Relaxed structures: P63/mcm Y5Ge3(10-10) on Pnma LaAsTe(101)

2 cells of Y5Ge3(10-10) on 2 of LaAsTe(101), with [1-210] along [010]; the film is strained by +1.5% and −1.3% in the plane and +0.1% along its normal. The learned potential PET-MAD placed the film on the substrate, for up to three pairs of terminations. DFT then relaxed up to 6 Å on each side of the interface, with the rest of the substrate held and the rest of the film rigid, and the same atoms of each slab alone.

The interface (32 As, 24 Ge, 32 La, 32 Te and 40 Y atoms), relaxed in r2SCAN+rVV10:
160
Lattice="8.3667 0 0 0 13.0274 0 0 0 53.76" pbc="T T F"
Te 3.124 1.297 7.124
Te 7.308 1.297 7.124
La 1.031 3.659 7.649
La 5.215 3.659 7.649
Te 1.055 6.737 8.363
Te 5.239 6.737 8.363
As 3.126 10.321 9.185
As 7.309 10.321 9.185
La 1.04 12.833 9.224
La 5.223 12.833 9.224
As 3.119 4.44 9.75
As 7.302 4.44 9.75
As 1.038 2.943 10.434
As 5.221 2.943 10.434
La 3.142 7.63 10.662
La 7.326 7.63 10.662
As 1.037 10.194 10.713
As 5.221 10.194 10.713
Te 3.135 0.506 11.59
Te 7.319 0.506 11.59
La 3.138 3.692 12.723
La 7.321 3.692 12.723
Te 1.046 6.168 12.781
Te 5.229 6.168 12.781
Te 3.138 9.535 13.514
Te 7.321 9.535 13.514
La 1.046 12.012 13.571
La 5.229 12.012 13.571
Te 1.046 2.138 14.674
Te 5.229 2.138 14.674
As 3.138 5.563 15.491
As 7.321 5.563 15.491
La 1.046 8.066 15.529
La 5.229 8.066 15.529
As 3.138 12.712 15.975
As 7.321 12.712 15.975
As 1.046 11.23 16.601
As 5.229 11.23 16.601
La 3.138 2.849 17.047
La 7.321 2.849 17.047
As 1.046 5.352 17.085
As 5.229 5.352 17.085
Te 3.138 8.777 17.902
Te 7.321 8.777 17.902
La 3.138 11.931 19.005
La 7.321 11.931 19.005
Te 1.046 1.379 19.062
Te 5.229 1.379 19.062
Te 3.138 4.747 19.795
Te 7.321 4.747 19.795
La 1.046 7.223 19.852
La 5.229 7.223 19.852
Te 1.046 10.376 20.955
Te 5.229 10.376 20.955
As 3.138 0.774 21.772
As 7.321 0.774 21.772
La 1.046 3.278 21.81
La 5.229 3.278 21.81
As 3.138 7.924 22.256
As 7.321 7.924 22.256
As 1.046 6.442 22.882
As 5.229 6.442 22.882
La 3.138 11.088 23.328
La 7.321 11.088 23.328
As 1.046 0.564 23.366
As 5.229 0.564 23.366
Te 3.138 3.989 24.183
Te 7.321 3.989 24.183
La 3.138 7.142 25.286
La 7.321 7.142 25.286
Te 1.046 9.618 25.343
Te 5.229 9.618 25.343
La 1.046 2.435 26.133
La 5.229 2.435 26.133
Te 3.138 12.986 26.076
Te 7.321 12.986 26.076
Te 1.118 5.649 27.284
Te 5.272 5.599 27.291
La 5.217 11.416 28.012
La 1.045 11.342 28.065
As 7.251 9.139 28.321
As 3.241 9.064 28.39
As 7.297 3.016 28.532
As 3.095 3.009 28.583
As 0.865 1.574 29.002
As 5.102 1.596 29.041
La 7.409 6.496 29.46
La 3.263 6.375 29.697
As 5.269 8.949 29.811
La 2.92 1.417 31.128
Te 1.083 11.752 31.29
La 6.928 2.54 31.432
Te 1.164 4.43 31.425
Te 5.687 5.627 32.033
Te 5.54 12.589 32.131
As 2.245 7.778 32.157
Y 0.056 6.411 33.555
Y 1.534 9.877 33.664
Y 8.114 12.836 33.803
Y 1.715 3.046 34.006
Y 4.272 7.545 34.166
Y 4.592 1.114 34.645
Y 5.13 10.858 34.591
Y 5.129 4.335 34.674
Ge 7.388 2.553 34.877
Ge 7.384 9.085 34.901
Ge 2.31 12.456 35.065
Ge 2.331 5.691 35.193
Ge 6.527 6.268 36.367
Ge 3.16 9.4 36.373
Ge 6.524 12.668 36.467
Ge 3.188 2.94 36.554
Y 0.435 4.391 36.932
Y 0.831 7.636 36.908
Y 0.503 10.9 36.922
Y 0.837 1.131 36.97
Y 5.847 9.085 37.537
Y 5.853 2.585 37.629
Y 3.876 5.889 37.627
Y 3.854 12.364 37.621
Y 2.822 2.717 39.384
Ge 8.154 2.723 39.382
Ge 1.538 5.987 39.385
Y 6.871 5.99 39.385
Y 2.822 9.231 39.384
Ge 8.154 9.236 39.382
Ge 1.538 12.501 39.385
Y 6.871 12.504 39.385
Y 5.862 2.724 41.164
Y 3.83 5.977 41.166
Y 5.862 9.238 41.164
Y 3.83 12.491 41.166
Y 0.665 1.096 41.838
Y 0.663 4.354 41.834
Y 0.665 7.61 41.838
Y 0.663 10.867 41.834
Ge 3.182 2.732 42.266
Ge 6.514 5.98 42.263
Ge 3.182 9.246 42.266
Ge 6.514 12.494 42.263
Ge 7.388 2.721 43.907
Ge 2.31 5.979 43.915
Ge 7.388 9.235 43.907
Ge 2.31 12.493 43.915
Y 4.846 1.095 44.221
Y 4.85 4.351 44.242
Y 4.846 7.609 44.221
Y 4.85 10.865 44.242
Y 1.672 2.726 44.949
Y 1.672 9.239 44.949
Y 8.02 5.978 44.951
Y 8.02 12.491 44.951
Ge 3.878 2.713 46.583
Ge 5.811 5.99 46.583
Ge 3.878 9.227 46.583
Ge 5.811 12.504 46.583
Y 6.696 2.707 46.775
Y 2.995 5.996 46.781
Y 6.696 9.22 46.775
Y 2.995 12.509 46.781

The strained slab of P63/mcm Y5Ge3(10-10) alone (24 Ge and 40 Y atoms), relaxed in r2SCAN+rVV10:
64
Lattice="8.3667 0 0 0 13.0274 0 0 0 25.92" pbc="T T F"
Y 1.805 3.105 6.529
Y 7.958 6.36 6.53
Y 1.805 9.619 6.529
Y 7.958 12.874 6.53
Y 4.705 1.22 7.08
Y 5.057 4.477 7.077
Y 4.704 7.734 7.08
Y 5.058 10.991 7.076
Ge 7.469 2.762 7.377
Ge 2.294 6.016 7.379
Ge 7.469 9.275 7.377
Ge 2.294 12.53 7.379
Ge 3.239 2.97 9.1
Ge 6.524 6.225 9.101
Ge 3.239 9.483 9.1
Ge 6.524 12.738 9.101
Y 0.803 1.247 9.5
Y 0.594 4.503 9.506
Y 0.803 7.76 9.499
Y 0.594 11.017 9.506
Y 5.915 2.755 10.154
Y 3.849 6.007 10.156
Y 5.915 9.269 10.153
Y 3.849 12.521 10.155
Y 2.858 2.836 11.97
Ge 8.189 2.841 11.968
Ge 1.574 6.106 11.97
Y 6.906 6.108 11.971
Y 2.858 9.349 11.97
Ge 8.189 9.355 11.968
Ge 1.574 12.62 11.97
Y 6.906 12.622 11.971
Y 5.897 2.843 13.749
Y 5.897 9.357 13.749
Y 3.865 6.096 13.752
Y 3.865 12.61 13.752
Y 0.7 1.215 14.424
Y 0.699 4.472 14.42
Y 0.7 7.728 14.424
Y 0.699 10.986 14.42
Ge 6.549 6.099 14.849
Ge 6.549 12.612 14.849
Ge 3.217 2.851 14.851
Ge 3.217 9.364 14.851
Ge 7.423 2.84 16.493
Ge 2.345 6.098 16.501
Ge 7.423 9.354 16.493
Ge 2.345 12.611 16.501
Y 4.881 1.214 16.807
Y 4.885 4.47 16.828
Y 4.881 7.727 16.807
Y 4.885 10.983 16.828
Y 1.707 2.844 17.535
Y 8.055 6.096 17.537
Y 1.707 9.358 17.535
Y 8.055 12.61 17.537
Ge 3.914 2.832 19.169
Ge 5.846 6.108 19.169
Ge 3.914 9.346 19.169
Ge 5.846 12.622 19.169
Y 6.731 2.825 19.36
Y 3.031 6.114 19.367
Y 6.731 9.339 19.36
Y 3.031 12.628 19.367

The interface (32 As, 24 Ge, 32 La, 32 Te and 40 Y atoms), relaxed in r2SCAN+rVV10:
160
Lattice="8.3667 0 0 0 13.0274 0 0 0 53.76" pbc="T T F"
Te 3.124 1.297 7.242
Te 7.308 1.297 7.242
La 1.031 3.659 7.767
La 5.215 3.659 7.767
Te 1.055 6.737 8.481
Te 5.239 6.737 8.481
As 3.126 10.321 9.303
As 7.309 10.321 9.303
La 1.04 12.833 9.342
La 5.223 12.833 9.342
As 3.119 4.44 9.868
As 7.302 4.44 9.868
As 1.038 2.943 10.552
As 5.221 2.943 10.552
La 3.142 7.63 10.78
La 7.326 7.63 10.78
As 1.037 10.194 10.831
As 5.221 10.194 10.831
Te 3.135 0.506 11.708
Te 7.319 0.506 11.708
La 3.138 3.692 12.842
La 7.321 3.692 12.842
Te 1.046 6.168 12.899
Te 5.229 6.168 12.899
Te 3.138 9.535 13.633
Te 7.321 9.535 13.633
La 1.046 12.012 13.69
La 5.229 12.012 13.69
Te 1.046 2.138 14.792
Te 5.229 2.138 14.792
As 3.138 5.563 15.609
As 7.321 5.563 15.609
La 1.046 8.066 15.648
La 5.229 8.066 15.648
As 3.138 12.712 16.093
As 7.321 12.712 16.093
As 1.046 11.23 16.719
As 5.229 11.23 16.719
La 3.138 2.849 17.165
La 7.321 2.849 17.165
As 1.046 5.352 17.204
As 5.229 5.352 17.204
Te 3.138 8.777 18.02
Te 7.321 8.777 18.02
La 3.138 11.931 19.123
La 7.321 11.931 19.123
Te 1.046 1.379 19.18
Te 5.229 1.379 19.18
Te 3.138 4.747 19.913
Te 7.321 4.747 19.913
La 1.046 7.223 19.971
La 5.229 7.223 19.971
Te 1.046 10.376 21.073
Te 5.229 10.376 21.073
As 3.138 0.774 21.89
As 7.321 0.774 21.89
La 1.046 3.278 21.929
La 5.229 3.278 21.929
As 3.138 7.924 22.375
As 7.321 7.924 22.375
As 1.046 6.442 23
As 5.229 6.442 23
La 3.138 11.088 23.446
La 7.321 11.088 23.446
As 1.046 0.564 23.485
As 5.229 0.564 23.485
Te 3.138 3.989 24.301
Te 7.321 3.989 24.301
La 3.138 7.142 25.404
La 7.321 7.142 25.404
Te 1.046 9.618 25.461
Te 5.229 9.618 25.461
Te 3.138 12.986 26.195
Te 7.321 12.986 26.195
La 1.046 2.435 26.252
La 5.229 2.435 26.252
Te 1.042 5.623 27.427
Te 5.17 5.703 27.355
As 7.217 8.995 28.326
As 3.355 9.2 28.276
La 5.23 11.574 28.261
As 3.29 3.252 28.409
La 1.024 11.329 28.365
As 7.245 3.053 28.547
As 5.086 1.694 29.064
As 0.362 1.274 29.3
La 7.169 6.255 29.667
La 2.961 6.725 29.793
As 5.191 8.973 29.868
As 0.485 8.627 30.132
La 2.745 2.05 30.957
Te 7.051 12.132 31.255
La 6.951 2.316 31.402
Te 4.917 4.748 31.51
Te 2.622 11.822 31.488
Te 1.026 4.7 31.693
Y 0.593 9.844 32.597
Ge 2.876 8.115 33.451
Ge 6.454 11.108 33.65
Ge 6.35 4.851 33.792
Y 0.46 0.013 33.888
Ge 2.939 1.764 33.854
Y 0.449 6.659 34.014
Y 0.488 3.257 34.4
Y 3.525 4.984 34.362
Y 5.648 8.219 34.385
Y 3.647 11.454 34.387
Y 5.653 1.716 34.773
Y 2.55 8.304 36.31
Ge 7.89 8.195 36.435
Y 6.821 11.341 36.385
Ge 1.459 11.476 36.432
Ge 7.982 1.523 36.514
Ge 1.355 5.067 36.459
Y 6.61 5.081 36.489
Y 2.658 1.521 36.551
Y 3.631 4.935 38.196
Y 5.661 8.2 38.179
Y 3.689 11.42 38.18
Y 5.713 1.665 38.263
Y 0.491 0.042 38.896
Y 0.489 3.3 38.892
Y 0.491 6.556 38.896
Y 0.489 9.813 38.892
Ge 3.02 1.675 39.339
Ge 6.327 4.928 39.339
Ge 3.02 8.189 39.339
Ge 6.327 11.442 39.339
Ge 7.202 1.672 40.888
Ge 2.144 4.924 40.891
Ge 7.202 8.185 40.888
Ge 2.144 11.438 40.891
Y 4.671 0.041 41.331
Y 4.673 3.299 41.337
Y 4.671 6.555 41.331
Y 4.673 9.812 41.337
Y 1.49 1.673 42.015
Y 7.853 4.921 42.014
Y 1.49 8.186 42.015
Y 7.853 11.434 42.014
Ge 3.738 1.665 43.783
Y 6.824 1.659 43.76
Y 2.518 4.931 43.763
Ge 5.608 4.937 43.779
Ge 3.738 8.178 43.783
Y 6.824 8.172 43.76
Y 2.518 11.445 43.763
Ge 5.608 11.45 43.779
Y 1.443 1.664 45.742
Y 7.9 4.917 45.739
Y 1.443 8.178 45.742
Y 7.9 11.431 45.739
Y 4.678 0.042 46.172
Y 4.672 3.301 46.154
Y 4.678 6.556 46.172
Y 4.672 9.815 46.154
Ge 7.051 1.677 46.58
Ge 2.299 4.934 46.58
Ge 7.051 8.191 46.58
Ge 2.299 11.447 46.58

The strained slab of P63/mcm Y5Ge3(10-10) alone (24 Ge and 40 Y atoms), relaxed in r2SCAN+rVV10:
64
Lattice="8.3667 0 0 0 13.0274 0 0 0 26.88" pbc="T T F"
Ge 2.871 1.471 6.959
Ge 6.511 4.722 6.959
Ge 2.87 7.982 6.959
Ge 6.51 11.24 6.96
Y 0.386 0.037 7.41
Y 0.63 3.295 7.423
Y 0.382 6.551 7.41
Y 0.631 9.808 7.421
Y 5.65 1.926 7.82
Y 3.731 5.183 7.819
Y 5.648 8.445 7.82
Y 3.73 11.697 7.819
Y 2.678 1.681 9.78
Ge 7.957 1.716 9.79
Y 6.703 4.946 9.78
Ge 1.423 4.981 9.79
Y 2.676 8.193 9.78
Ge 7.957 8.23 9.789
Ge 1.423 11.494 9.789
Y 6.704 11.463 9.78
Y 5.715 1.671 11.529
Y 3.666 4.923 11.529
Y 5.715 8.184 11.528
Y 3.667 11.436 11.529
Y 0.508 0.062 12.225
Y 0.506 3.32 12.22
Y 0.508 6.576 12.225
Y 0.506 9.834 12.22
Ge 3.038 1.696 12.667
Ge 6.344 4.949 12.668
Ge 3.038 8.209 12.667
Ge 6.344 11.462 12.668
Ge 7.219 1.692 14.217
Ge 2.161 4.945 14.22
Ge 7.219 8.206 14.217
Ge 2.161 11.458 14.22
Y 4.689 0.062 14.66
Y 4.691 3.319 14.665
Y 4.689 6.575 14.66
Y 4.691 9.833 14.665
Y 1.507 1.693 15.343
Y 7.87 4.941 15.343
Y 1.507 8.207 15.343
Y 7.87 11.455 15.343
Ge 3.756 1.685 17.111
Y 6.842 1.679 17.089
Y 2.535 4.952 17.091
Ge 5.626 4.957 17.108
Ge 3.756 8.199 17.111
Y 6.842 8.193 17.089
Y 2.535 11.466 17.091
Ge 5.626 11.471 17.108
Y 1.461 1.685 19.071
Y 7.917 4.937 19.068
Y 1.461 8.198 19.071
Y 7.917 11.451 19.068
Y 4.695 0.062 19.5
Y 4.689 3.321 19.482
Y 4.695 6.576 19.5
Y 4.689 9.835 19.482
Ge 7.068 1.697 19.909
Ge 2.316 4.954 19.909
Ge 7.068 8.211 19.909
Ge 2.316 11.468 19.909
